Relaxed structures: P-3m1 ZrSe2(0001) on P21/c LaVO4(010)

7 cells of ZrSe2(0001) on 2 of LaVO4(010), with [1-100] along [100]; the film is strained by +3.1% and +1.0% in the plane and −0.9% along its normal. The learned potential PET-MAD placed the film on the substrate, for up to three pairs of terminations. DFT then relaxed up to 6 Å on each side of the interface, with the rest of the substrate held and the rest of the film rigid, and the same atoms of each slab alone.

The interface (20 La, 80 O, 56 Se, 20 V and 28 Zr atoms), relaxed in r2SCAN+rVV10:
204
Lattice="6.707 0 0 3.0819 13.5573 0 0 0 56" pbc="T T F"
O 4.454 5.15 7.275
O 9.348 11.929 7.275
O 6.929 6.565 7.839
O 5.116 13.344 7.839
V 5.796 5.399 8.298
V 3.983 12.177 8.298
La 2.387 5.332 8.412
La 7.282 12.11 8.412
O 2.453 2.802 8.504
O 7.347 9.58 8.504
O 6.85 4.057 8.567
O 5.037 10.835 8.567
O 4.662 0.905 8.908
O 2.85 7.684 8.908
V 3.544 2.06 9.561
V 8.439 8.839 9.561
La 6.923 1.865 9.662
O 5.062 6.028 9.736
La 5.111 8.644 9.662
O 3.25 12.807 9.736
O 4.634 3.218 10.132
O 2.821 9.997 10.132
O 2.47 1.496 10.791
O 2.429 5.22 10.803
O 7.365 8.274 10.791
O 7.324 11.998 10.803
O 6.993 3.504 11.524
O 5.18 10.282 11.524
O 6.534 0.804 11.929
La 4.691 4.907 11.911
O 4.721 7.582 11.929
La 2.878 11.685 11.911
V 1.301 4.756 12.018
V 6.195 11.535 12.018
O 6.896 5.952 12.46
O 5.083 12.73 12.46
O 4.477 2.595 12.822
O 2.665 9.374 12.822
V 5.573 1.352 13.229
V 3.76 8.131 13.229
La 2.255 1.513 13.291
O 2.265 4.159 13.299
La 7.15 8.291 13.291
O 7.159 10.938 13.299
O 4.495 0.11 13.655
O 2.682 6.889 13.655
O 6.733 1.734 14.445
O 4.868 5.045 14.409
O 4.921 8.512 14.445
O 3.056 11.824 14.409
O 7.107 6.669 15.199
O 5.294 13.447 15.199
O 2.63 2.619 15.556
La 2.639 5.266 15.564
V 6.029 5.427 15.625
O 7.524 9.398 15.556
La 7.534 12.044 15.564
V 4.216 12.205 15.625
O 7.124 4.183 16.033
O 5.312 10.962 16.033
O 4.677 0.794 16.451
O 2.865 7.573 16.451
La 6.899 1.877 16.919
V 3.582 2.037 16.858
O 5.077 6.009 16.928
La 5.086 8.655 16.919
V 8.476 8.816 16.858
O 3.265 12.787 16.928
O 4.659 3.279 17.284
O 2.847 10.058 17.284
O 2.474 5.123 18.038
O 7.368 11.902 18.038
O 2.421 1.656 18.075
O 7.315 8.434 18.075
O 6.942 3.499 18.828
O 5.13 10.278 18.828
O 6.524 0.77 19.184
La 4.703 4.902 19.193
O 4.712 7.549 19.184
La 2.89 11.681 19.193
V 1.313 4.741 19.254
V 6.207 11.52 19.254
O 6.928 5.988 19.618
O 5.11 12.763 19.619
O 4.417 2.552 20.004
O 2.619 9.333 20.02
V 5.536 1.363 20.453
La 2.198 1.505 20.525
V 3.741 8.139 20.463
La 7.118 8.29 20.54
O 2.266 4.205 20.565
O 7.158 10.984 20.567
O 2.753 6.862 20.943
O 4.545 0.092 20.953
O 6.648 1.834 21.68
O 4.959 4.88 21.716
O 4.866 8.605 21.688
O 3.123 11.659 21.73
O 7.114 6.599 22.343
O 5.282 13.363 22.342
O 2.55 2.612 22.663
O 7.482 9.433 22.704
La 2.721 5.221 22.827
La 7.572 12.028 22.824
V 6.029 5.458 22.948
V 4.191 12.234 22.96
O 7.137 4.307 23.64
O 5.312 11.087 23.647
O 2.672 7.495 23.788
O 4.405 0.732 23.903
O 4.949 6.215 24.005
O 3.109 13.008 24.01
La 6.601 1.981 24.081
V 3.309 2.055 24.097
La 4.85 8.738 24.087
V 8.269 8.782 24.093
O 4.35 3.325 24.496
O 2.623 10.001 24.59
O 1.986 1.82 25.149
O 6.961 8.416 25.122
Se 5.87 2.063 27.398
Se 2.488 4.033 27.398
Se 5.788 5.961 27.373
Se 2.436 7.907 27.431
Se 5.675 9.887 27.447
Se 2.559 0.11 27.459
Se 9.02 11.766 27.451
Zr 3.609 2.097 28.938
Zr 6.964 4.057 28.903
Zr 3.568 5.968 28.942
Zr 6.864 7.906 28.886
Zr 0.339 0.13 28.962
Zr 3.461 9.847 28.999
Zr 6.802 11.796 29.007
Se 8.021 5.988 30.445
Se 4.798 0.201 30.491
Se 1.388 2.128 30.458
Se 4.73 4.032 30.45
Se 4.661 7.903 30.475
Se 7.922 9.819 30.492
Se 4.547 11.789 30.528
Se 2.551 0.19 33.531
Se 5.865 2.126 33.531
Se 2.473 4.063 33.531
Se 5.788 6 33.531
Se 2.396 7.936 33.531
Se 5.71 9.873 33.531
Se 9.025 11.81 33.531
Zr 0.319 0.2 35.066
Zr 3.633 2.136 35.066
Zr 6.948 4.073 35.066
Zr 3.556 6.01 35.066
Zr 6.87 7.947 35.066
Zr 3.478 9.884 35.066
Zr 6.793 11.82 35.066
Se 4.787 0.208 36.6
Se 1.395 2.145 36.6
Se 4.709 4.081 36.6
Se 8.024 6.018 36.6
Se 4.632 7.955 36.6
Se 7.946 9.892 36.6
Se 4.554 11.828 36.6
Se 2.551 0.19 39.665
Se 5.865 2.126 39.665
Se 2.473 4.063 39.665
Se 5.788 6 39.665
Se 2.396 7.936 39.665
Se 5.71 9.873 39.665
Se 9.025 11.81 39.665
Zr 0.319 0.2 41.2
Zr 3.633 2.136 41.2
Zr 6.948 4.073 41.2
Zr 3.556 6.01 41.2
Zr 6.87 7.947 41.2
Zr 3.478 9.884 41.2
Zr 6.793 11.82 41.2
Se 4.787 0.208 42.734
Se 1.395 2.145 42.734
Se 4.709 4.081 42.734
Se 8.024 6.018 42.734
Se 4.632 7.955 42.734
Se 7.946 9.892 42.734
Se 4.554 11.828 42.734
Se 2.547 0.216 45.759
Se 5.862 2.152 45.759
Se 2.47 4.089 45.759
Se 5.785 6.026 45.759
Se 2.392 7.963 45.759
Se 5.707 9.9 45.759
Se 9.022 11.836 45.759
Zr 0.313 0.218 47.281
Zr 3.628 2.155 47.281
Zr 6.943 4.092 47.281
Zr 3.55 6.028 47.281
Zr 6.865 7.965 47.281
Zr 3.473 9.902 47.281
Zr 6.787 11.839 47.281
Se 4.786 0.236 48.805
Se 1.394 2.173 48.805
Se 4.709 4.11 48.805
Se 8.023 6.046 48.805
Se 4.631 7.983 48.805
Se 7.946 9.92 48.805
Se 4.553 11.857 48.805

The strained slab of P-3m1 ZrSe2(0001) alone (56 Se and 28 Zr atoms), relaxed in r2SCAN+rVV10:
84
Lattice="6.707 0 0 3.0819 13.5573 0 0 0 34.56" pbc="T T F"
Se 2.538 0.175 6.612
Se 5.852 2.111 6.612
Se 2.461 4.048 6.612
Se 5.775 5.984 6.613
Se 2.382 7.92 6.613
Se 5.698 9.857 6.612
Se 9.012 11.795 6.61
Zr 0.3 0.18 8.134
Zr 3.615 2.115 8.141
Zr 6.931 4.053 8.137
Zr 3.538 5.989 8.139
Zr 6.852 7.925 8.14
Zr 3.459 9.864 8.136
Zr 6.773 11.799 8.138
Se 4.777 0.194 9.66
Se 1.383 2.131 9.659
Se 4.7 4.068 9.66
Se 8.013 6.005 9.66
Se 4.622 7.942 9.66
Se 7.936 9.879 9.66
Se 4.543 11.816 9.658
Se 2.541 0.191 12.676
Se 5.856 2.128 12.676
Se 2.464 4.065 12.676
Se 5.778 6.002 12.676
Se 2.386 7.938 12.676
Se 5.701 9.875 12.676
Se 9.015 11.812 12.676
Zr 0.309 0.202 14.211
Zr 3.624 2.138 14.211
Zr 6.938 4.075 14.211
Zr 3.546 6.012 14.211
Zr 6.861 7.949 14.211
Zr 3.468 9.885 14.211
Zr 6.783 11.822 14.211
Se 4.777 0.21 15.745
Se 1.385 2.146 15.745
Se 4.7 4.083 15.745
Se 8.014 6.02 15.745
Se 4.622 7.957 15.745
Se 7.937 9.893 15.745
Se 4.545 11.83 15.745
Se 2.541 0.191 18.81
Se 5.856 2.128 18.81
Se 2.464 4.065 18.81
Se 5.778 6.002 18.81
Se 2.386 7.938 18.81
Se 5.701 9.875 18.81
Se 9.015 11.812 18.81
Zr 0.309 0.202 20.345
Zr 3.624 2.138 20.345
Zr 6.938 4.075 20.345
Zr 3.546 6.012 20.345
Zr 6.861 7.949 20.345
Zr 3.468 9.885 20.345
Zr 6.783 11.822 20.345
Se 4.777 0.21 21.879
Se 1.385 2.146 21.879
Se 4.7 4.083 21.879
Se 8.014 6.02 21.879
Se 4.622 7.957 21.879
Se 7.937 9.893 21.879
Se 4.545 11.83 21.879
Se 2.538 0.218 24.904
Se 5.853 2.154 24.904
Se 2.46 4.091 24.904
Se 5.775 6.028 24.904
Se 2.383 7.965 24.904
Se 5.697 9.901 24.904
Se 9.012 11.838 24.904
Zr 0.304 0.22 26.426
Zr 3.618 2.157 26.426
Zr 6.933 4.093 26.426
Zr 3.541 6.03 26.426
Zr 6.855 7.967 26.426
Zr 3.463 9.904 26.426
Zr 6.778 11.84 26.426
Se 4.777 0.238 27.95
Se 1.384 2.175 27.95
Se 4.699 4.111 27.95
Se 8.014 6.048 27.95
Se 4.621 7.985 27.95
Se 7.936 9.922 27.95
Se 4.544 11.858 27.95
